Relaxed surfaces of Li3Al (Pm-3m)

Miller indices refer to the conventional cell with roughly a = 4.0 Å. A slab's termination, or an adsorbate's site, needn't be the most stable one. Unless it was free, the lattice is the bulk crystal's, which may come from another functional.

A (211) slab (7 Al and 21 Li atoms), relaxed in r2SCAN with the first 12 atoms held:
28
Lattice="5.8094 0 0 0 7.115 0 0 0 24.9606" pbc="T T F"
Li 0 0 10.384
Al 2.905 0 10.384
Li 1.452 2.372 11.223
Li 4.357 2.372 11.223
Al 0 4.743 12.061
Li 2.905 4.743 12.061
Li 1.452 0 12.9
Li 4.357 0 12.9
Li 0 2.372 13.738
Al 2.905 2.372 13.738
Li 1.452 4.743 14.577
Li 4.357 4.743 14.577
Li 0 5.064 7.268
Al 2.905 5.82 7.923
Li 1.383 0.814 8.054
Li 4.427 0.814 8.054
Li 2.905 3.102 8.542
Al 0 2.886 9.068
Li 1.394 4.975 9.819
Li 4.415 4.975 9.819
Al 0 0.037 15.409
Li 2.905 0.001 15.352
Li 1.501 2.345 16.272
Li 4.309 2.345 16.272
Al 2.905 4.695 16.925
Li 0 4.687 17.09
Li 1.498 7.011 17.785
Li 4.311 7.011 17.785

A (110) slab (10 Al and 30 Li atoms), relaxed in r2SCAN with the first 16 atoms held:
40
Lattice="7.115 0 0 2.3717 6.7081 0 0 0 27.1311" pbc="T T F"
Li 4.743 0.839 11.387
Li 7.115 2.516 11.387
Li 2.372 4.193 11.387
Li 4.743 5.87 11.387
Li 0 0 12.839
Al 2.372 1.677 12.839
Li 4.743 3.354 12.839
Al 7.115 5.031 12.839
Li 4.743 0.839 14.292
Li 7.115 2.516 14.292
Li 2.372 4.193 14.292
Li 4.743 5.87 14.292
Al 0 0 15.744
Li 2.372 1.677 15.744
Al 4.743 3.354 15.744
Li 7.115 5.031 15.744
Li 3.095 4.702 6.611
Li 1.004 1.173 7.047
Li 6.182 3.915 7.044
Al 3.919 1.967 7.528
Al 7.903 6.397 7.528
Li 5.28 6.252 8.282
Li 1.663 3.693 8.424
Li 6.176 1.858 9.014
Al 4.341 3.876 9.419
Al 2.725 6.16 9.423
Li 2.365 1.646 9.979
Li 7.083 5.038 9.979
Li 4.629 0.757 17.222
Li 6.996 2.431 17.195
Li 2.255 4.11 17.222
Li 4.622 5.783 17.199
Al 2.17 1.531 18.602
Li 4.543 3.216 18.594
Al 6.909 4.888 18.602
Li 9.29 6.565 18.595
Li 4.471 0.646 20.076
Li 6.954 2.402 20.055
Li 2.099 3.999 20.074
Li 4.583 5.756 20.059

A (210) slab (14 Al and 42 Li atoms), relaxed in r2SCAN with the first 24 atoms held:
56
Lattice="8.2157 0 0 4.1078 9.1854 0 0 0 26.001" pbc="T T F"
Al 4.108 1.837 10.704
Al 8.216 1.837 10.704
Li 6.162 6.43 10.704
Li 10.27 6.43 10.704
Li 2.054 3.674 11.623
Li 6.162 3.674 11.623
Li 4.108 8.267 11.623
Li 8.216 8.267 11.623
Li 2.054 0.919 12.541
Li 6.162 0.919 12.541
Al 4.108 5.511 12.541
Al 8.216 5.511 12.541
Li 4.108 2.756 13.46
Li 8.216 2.756 13.46
Li 6.162 7.348 13.46
Li 10.27 7.348 13.46
Al 0 0 14.378
Al 4.108 0 14.378
Li 2.054 4.593 14.378
Li 6.162 4.593 14.378
Li 2.054 1.837 15.297
Li 6.162 1.837 15.297
Li 4.108 6.43 15.297
Li 8.216 6.43 15.297
Li 2.922 3.149 6.54
Li 10.154 8.336 6.951
Li 6.238 8.606 6.957
Al 8.446 4.363 7.334
Li 5.67 5.483 7.475
Li 8.287 1.351 7.759
Al 10.6 5.642 7.958
Al 4.101 0.977 8.183
Li 8.173 7.101 8.594
Li 6.182 2.842 8.682
Al 4.119 7.489 8.711
Li 2.086 2.839 8.977
Li 1.959 0.069 9.697
Li 6.232 0.089 9.679
Li 4.132 4.651 9.822
Li 8.227 4.555 9.963
Li 10.298 8.35 16.186
Li 6.142 8.352 16.17
Al 4.114 3.737 16.39
Al 8.216 3.657 16.387
Li 4.107 0.941 17.214
Li 8.219 0.851 17.243
Li 6.192 5.539 17.173
Li 10.243 5.553 17.185
Al 8.201 7.424 17.73
Al 4.141 7.303 17.781
Li 2.046 2.728 18.11
Li 6.174 2.717 18.115
Li 4.111 4.894 19.103
Li 8.213 4.995 19.067
Li 10.285 8.288 19.233
Li 6.159 8.356 19.247
